Relaxed surfaces of Ta11Ru6Hg2 (I4/mmm)

Miller indices refer to the conventional cell with roughly a = 3.2 Å, c = 64.0 Å. A slab's termination, or an adsorbate's site, needn't be the most stable one. Unless it was free, the lattice is the bulk crystal's, which may come from another functional.

A (001) slab (2 Hg, 6 Ru and 11 Ta atoms), relaxed in r2SCAN:
19
Lattice="3.1879 0 0 0 3.1879 0 0 0 44.4243" pbc="T T F"
Hg 0 0 7.461
Ru 1.594 1.594 9.372
Ta 0 0 10.678
Ru 1.594 1.594 12.324
Ta 0 0 13.911
Ta 1.594 1.594 15.627
Ta 0 0 17.323
Ru 1.594 1.594 18.919
Ta 0 0 20.513
Ta 1.594 1.594 22.212
Ta 0 0 23.912
Ru 1.594 1.594 25.505
Ta 0 0 27.101
Ta 1.594 1.594 28.798
Ta 0 0 30.513
Ru 1.594 1.594 32.1
Ta 0 0 33.747
Ru 1.594 1.594 35.052
Hg 0 0 36.964

A (001) slab with O added as an adsorbate (8 Hg, 1 O, 24 Ru and 44 Ta atoms), relaxed in r2SCAN with the first 64 atoms held:
77
Lattice="6.3758 0 0 0 6.3758 0 0 0 44.4243" pbc="T T F"
Hg 0 0 6.211
Hg 3.188 0 6.211
Hg 0 3.188 6.211
Hg 3.188 3.188 6.211
Ru 1.594 1.594 8.122
Ru 4.782 1.594 8.122
Ru 1.594 4.782 8.122
Ru 4.782 4.782 8.122
Ta 0 0 9.428
Ta 3.188 0 9.428
Ta 0 3.188 9.428
Ta 3.188 3.188 9.428
Ru 1.594 1.594 11.074
Ru 4.782 1.594 11.074
Ru 1.594 4.782 11.074
Ru 4.782 4.782 11.074
Ta 0 0 12.661
Ta 3.188 0 12.661
Ta 0 3.188 12.661
Ta 3.188 3.188 12.661
Ta 1.594 1.594 14.377
Ta 4.782 1.594 14.377
Ta 1.594 4.782 14.377
Ta 4.782 4.782 14.377
Ta 0 0 16.073
Ta 3.188 0 16.073
Ta 0 3.188 16.073
Ta 3.188 3.188 16.073
Ru 1.594 1.594 17.669
Ru 4.782 1.594 17.669
Ru 1.594 4.782 17.669
Ru 4.782 4.782 17.669
Ta 0 0 19.263
Ta 3.188 0 19.263
Ta 0 3.188 19.263
Ta 3.188 3.188 19.263
Ta 1.594 1.594 20.962
Ta 4.782 1.594 20.962
Ta 1.594 4.782 20.962
Ta 4.782 4.782 20.962
Ta 0 0 22.662
Ta 3.188 0 22.662
Ta 0 3.188 22.662
Ta 3.188 3.188 22.662
Ru 1.594 1.594 24.255
Ru 4.782 1.594 24.255
Ru 1.594 4.782 24.255
Ru 4.782 4.782 24.255
Ta 0 0 25.851
Ta 3.188 0 25.851
Ta 0 3.188 25.851
Ta 3.188 3.188 25.851
Ta 1.594 1.594 27.548
Ta 4.782 1.594 27.548
Ta 1.594 4.782 27.548
Ta 4.782 4.782 27.548
Ta 0 0 29.263
Ta 3.188 0 29.263
Ta 0 3.188 29.263
Ta 3.188 3.188 29.263
Ru 1.594 1.594 30.85
Ru 4.782 1.594 30.85
Ru 1.594 4.782 30.85
Ru 4.782 4.782 30.85
Ta 0.005 3.193 32.497
Ta 3.179 3.192 32.496
Ta 0.004 6.367 32.496
Ta 3.179 6.367 32.495
Ru 1.589 1.59 33.808
Ru 4.777 1.589 33.796
Ru 1.594 4.781 33.832
Ru 4.778 4.777 33.808
Hg 3.29 0.102 35.788
Hg 6.259 0.093 35.783
Hg 3.28 3.072 35.783
Hg 6.268 3.08 35.773
O 1.604 4.792 35.964

A (001) slab (8 Hg, 24 Ru and 44 Ta atoms), relaxed in HSE06+D4 with the first 64 atoms held:
76
Lattice="6.3758 0 0 0 6.3758 0 0 0 44.4243" pbc="T T F"
Hg 0 0 6.211
Hg 3.188 0 6.211
Hg 0 3.188 6.211
Hg 3.188 3.188 6.211
Ru 1.594 1.594 8.122
Ru 4.782 1.594 8.122
Ru 1.594 4.782 8.122
Ru 4.782 4.782 8.122
Ta 0 0 9.428
Ta 3.188 0 9.428
Ta 0 3.188 9.428
Ta 3.188 3.188 9.428
Ru 1.594 1.594 11.074
Ru 4.782 1.594 11.074
Ru 1.594 4.782 11.074
Ru 4.782 4.782 11.074
Ta 0 0 12.661
Ta 3.188 0 12.661
Ta 0 3.188 12.661
Ta 3.188 3.188 12.661
Ta 1.594 1.594 14.377
Ta 4.782 1.594 14.377
Ta 1.594 4.782 14.377
Ta 4.782 4.782 14.377
Ta 0 0 16.073
Ta 3.188 0 16.073
Ta 0 3.188 16.073
Ta 3.188 3.188 16.073
Ru 1.594 1.594 17.669
Ru 4.782 1.594 17.669
Ru 1.594 4.782 17.669
Ru 4.782 4.782 17.669
Ta 0 0 19.263
Ta 3.188 0 19.263
Ta 0 3.188 19.263
Ta 3.188 3.188 19.263
Ta 1.594 1.594 20.962
Ta 4.782 1.594 20.962
Ta 1.594 4.782 20.962
Ta 4.782 4.782 20.962
Ta 0 0 22.662
Ta 3.188 0 22.662
Ta 0 3.188 22.662
Ta 3.188 3.188 22.662
Ru 1.594 1.594 24.255
Ru 4.782 1.594 24.255
Ru 1.594 4.782 24.255
Ru 4.782 4.782 24.255
Ta 0 0 25.851
Ta 3.188 0 25.851
Ta 0 3.188 25.851
Ta 3.188 3.188 25.851
Ta 1.594 1.594 27.548
Ta 4.782 1.594 27.548
Ta 1.594 4.782 27.548
Ta 4.782 4.782 27.548
Ta 0 0 29.263
Ta 3.188 0 29.263
Ta 0 3.188 29.263
Ta 3.188 3.188 29.263
Ru 1.594 1.594 30.85
Ru 4.782 1.594 30.85
Ru 1.594 4.782 30.85
Ru 4.782 4.782 30.85
Ta 0 0 32.485
Ta 3.188 0 32.485
Ta 0 3.188 32.485
Ta 3.188 3.188 32.485
Ru 1.594 1.594 33.776
Ru 4.782 1.594 33.776
Ru 1.594 4.782 33.776
Ru 4.782 4.782 33.776
Hg 0 0 35.64
Hg 3.188 0 35.64
Hg 0 3.188 35.64
Hg 3.188 3.188 35.64

A (001) slab with O added as an adsorbate (8 Hg, 1 O, 24 Ru and 44 Ta atoms), relaxed in HSE06+D4 with the first 64 atoms held:
77
Lattice="6.3758 0 0 0 6.3758 0 0 0 44.4243" pbc="T T F"
Hg 0 0 6.211
Hg 3.188 0 6.211
Hg 0 3.188 6.211
Hg 3.188 3.188 6.211
Ru 1.594 1.594 8.122
Ru 4.782 1.594 8.122
Ru 1.594 4.782 8.122
Ru 4.782 4.782 8.122
Ta 0 0 9.428
Ta 3.188 0 9.428
Ta 0 3.188 9.428
Ta 3.188 3.188 9.428
Ru 1.594 1.594 11.074
Ru 4.782 1.594 11.074
Ru 1.594 4.782 11.074
Ru 4.782 4.782 11.074
Ta 0 0 12.661
Ta 3.188 0 12.661
Ta 0 3.188 12.661
Ta 3.188 3.188 12.661
Ta 1.594 1.594 14.377
Ta 4.782 1.594 14.377
Ta 1.594 4.782 14.377
Ta 4.782 4.782 14.377
Ta 0 0 16.073
Ta 3.188 0 16.073
Ta 0 3.188 16.073
Ta 3.188 3.188 16.073
Ru 1.594 1.594 17.669
Ru 4.782 1.594 17.669
Ru 1.594 4.782 17.669
Ru 4.782 4.782 17.669
Ta 0 0 19.263
Ta 3.188 0 19.263
Ta 0 3.188 19.263
Ta 3.188 3.188 19.263
Ta 1.594 1.594 20.962
Ta 4.782 1.594 20.962
Ta 1.594 4.782 20.962
Ta 4.782 4.782 20.962
Ta 0 0 22.662
Ta 3.188 0 22.662
Ta 0 3.188 22.662
Ta 3.188 3.188 22.662
Ru 1.594 1.594 24.255
Ru 4.782 1.594 24.255
Ru 1.594 4.782 24.255
Ru 4.782 4.782 24.255
Ta 0 0 25.851
Ta 3.188 0 25.851
Ta 0 3.188 25.851
Ta 3.188 3.188 25.851
Ta 1.594 1.594 27.548
Ta 4.782 1.594 27.548
Ta 1.594 4.782 27.548
Ta 4.782 4.782 27.548
Ta 0 0 29.263
Ta 3.188 0 29.263
Ta 0 3.188 29.263
Ta 3.188 3.188 29.263
Ru 1.594 1.594 30.85
Ru 4.782 1.594 30.85
Ru 1.594 4.782 30.85
Ru 4.782 4.782 30.85
Ta 0.003 0.003 32.479
Ta 3.185 0.003 32.479
Ta 0.003 3.185 32.479
Ta 3.185 3.185 32.479
Ru 1.594 1.594 33.832
Ru 4.782 1.595 33.772
Ru 1.594 4.782 33.772
Ru 4.782 4.783 33.764
Hg 3.281 3.283 35.66
Hg 6.283 3.283 35.66
Hg 3.282 6.283 35.661
Hg 6.282 6.283 35.661
O 1.594 1.591 35.988
